Relaxed crystal structures

NaSrDyWO6 (F-43m), relaxed in r2SCAN+rVV10:
{"group": "F-43m", "cell": {"a": 8.217}, "sites": [["Na", "4a", 0, 0, 0], ["Sr", "4b", 0.5, 0.5, 0.5], ["Dy", "4c", 0.25, 0.25, 0.25], ["W", "4d", 0.75, 0.75, 0.75], ["O", "24g", 0.5174, 0.25, 0.25]]}

AgTaWO6 (R3), relaxed in r2SCAN+rVV10:
{"group": "R3", "cell": {"a": 5.42, "c": 13.513}, "sites": [["Ag", "3a", 0, 0, 0], ["Ta", "3a", 0, 0, 0.2571], ["W", "3a", 0, 0, 0.7563], ["O", "9b", 0.0032, 0.4553, 0.4939], ["O", "9b", 0.1134, 0.7724, 0.3305]]}

AgTaWO6 (Ima2), relaxed in r2SCAN+rVV10:
{"group": "Ima2", "cell": {"a": 7.321, "b": 10.207, "c": 7.378}, "sites": [["Ag", "4b", 0.25, 0.7534, 0.06], ["Ta", "4a", 0, 0, 0.314], ["W", "4b", 0.25, 0.2323, 0.0213], ["O", "8c", 0.0662, 0.1242, 0.1097], ["O", "8c", 0.0668, 0.132, 0.4861], ["O", "4b", 0.25, 0.3127, 0.2893], ["O", "4b", 0.25, 0.9259, 0.301]]}

Ba3SrCa2W2O12 (P1), relaxed in r2SCAN+rVV10:
{"group": "P1", "cell": {"a": 5.88, "b": 5.918, "c": 10.139, "alpha": 73.49, "beta": 73.31, "gamma": 60.18}, "sites": [["Ba", "1a", 0, 0, 0], ["Ba", "1a", 0.2488, 0.2523, 0.2496], ["Ba", "1a", 0.5032, 0.4997, 0.4996], ["Sr", "1a", 0.7381, 0.7534, 0.7551], ["Ca", "1a", 0.3751, 0.3756, 0.8721], ["Ca", "1a", 0.875, 0.8758, 0.3775], ["W", "1a", 0.1249, 0.1254, 0.6277], ["W", "1a", 0.6265, 0.6258, 0.1227], ["O", "1a", -0.0089, 0.4626, 0.5066], ["O", "1a", 0.0743, 0.974, 0.5008], ["O", "1a", 0.1536, 0.3034, 0.7497], ["O", "1a", 0.2788, 0.7888, 0.7472], ["O", "1a", 0.272, 0.7183, 0.2276], ["O", "1a", 0.4848, 0.0392, 0.5303], ["O", "1a", 0.4996, 0.9614, -0.0001], ["O", "1a", 0.5644, 0.4796, 0.9979], ["O", "1a", 0.6919, 0.7751, 0.2454], ["O", "1a", 0.7515, 0.2868, 0.2434], ["O", "1a", 0.775, 0.1823, 0.7295], ["O", "1a", 0.983, 0.5329, 0.0218]]}

Ba3SrCa2W2O12 (Pm), relaxed in r2SCAN+rVV10:
{"group": "Pm", "cell": {"a": 5.93, "b": 5.876, "c": 8.299, "beta": 89.64}, "sites": [["Sr", "1a", 0.5081, 0, 0.2531], ["Ba", "1a", 0.4985, 0, 0.7499], ["Ba", "1b", 0.0017, 0.5, 0.2503], ["Ba", "1b", 1.0058, 0.5, 0.75], ["Ca", "1a", 0.0012, 0, 0.4996], ["Ca", "1b", 0.5031, 0.5, 0.0004], ["W", "1a", 0.0028, 0, 0.0046], ["W", "1b", 0.5003, 0.5, 0.4967], ["O", "2c", 0.2249, 0.2341, 0.9732], ["O", "2c", 0.7697, 0.2248, 0.0373], ["O", "2c", 0.7235, 0.2646, 0.4682], ["O", "2c", 0.272, 0.2708, 0.5254], ["O", "1a", 0.0751, 0, 0.2299], ["O", "1a", 0.9514, 0, 0.7751], ["O", "1b", 0.5545, 0.5, 0.7262], ["O", "1b", 0.4508, 0.5, 0.2698]]}

BaWO4 (I41/a), relaxed in r2SCAN+rVV10:
{"group": "I4_1/a", "origin": 2, "cell": {"a": 5.62, "c": 12.581}, "sites": [["Ba", "4a", 0, 0.25, 0.125], ["W", "4b", 0, 0.25, 0.625], ["O", "16f", 0.1281, 0.0199, 0.7043]]}

MgWO4 (P2/c), relaxed in r2SCAN+rVV10:
{"group": "P2/c", "cell": {"a": 4.662, "b": 5.66, "c": 4.91, "beta": 90.45}, "sites": [["Mg", "2e", 0, 0.17, 0.25], ["W", "2f", 0.5, 0.6826, 0.25], ["O", "4g", 0.242, 0.1215, 0.5986], ["O", "4g", 0.2827, 0.3926, 0.0645]]}

Mg3WO6 (R-3), relaxed in r2SCAN+rVV10:
{"group": "R-3", "cell": {"a": 8.589, "c": 10.11}, "sites": [["Mg", "18f", 0.0425, 0.2699, 0.2071], ["W", "3a", 0, 0, 0], ["W", "3b", 0, 0, 0.5], ["O", "18f", 0.0237, 0.1981, 0.3971], ["O", "18f", 0.1867, 0.1655, 0.1146]]}

Bi3W2SbO12 (P1), relaxed in r2SCAN+rVV10:
{"group": "P1", "cell": {"a": 5.416, "b": 5.433, "c": 8.667, "alpha": 108.49, "beta": 89.96, "gamma": 90.47}, "sites": [["Bi", "1a", 0, 0, 0], ["Bi", "1a", 0.0434, 0.3569, 0.6845], ["Bi", "1a", 0.5, 0.8509, 0.683], ["W", "1a", 0.0135, 0.7088, 0.3402], ["W", "1a", 0.5241, 0.2107, 0.3389], ["Sb", "1a", 0.5489, 0.488, 0.9861], ["O", "1a", 0.0862, 0.8821, 0.56], ["O", "1a", 0.25, 0.7193, 0.8359], ["O", "1a", 0.2181, 0.4403, 0.3091], ["O", "1a", 0.3095, 0.946, 0.3091], ["O", "1a", 0.295, 0.2249, 0.8403], ["O", "1a", 0.4513, 0.3826, 0.5588], ["O", "1a", 0.5755, 0.1785, 0.1195], ["O", "1a", 0.7499, 0.7043, 0.8418], ["O", "1a", 0.8044, 0.0564, 0.3711], ["O", "1a", 0.7281, 0.5584, 0.3746], ["O", "1a", 0.7845, 0.2165, 0.8464], ["O", "1a", 0.9591, 0.6706, 0.1209]]}
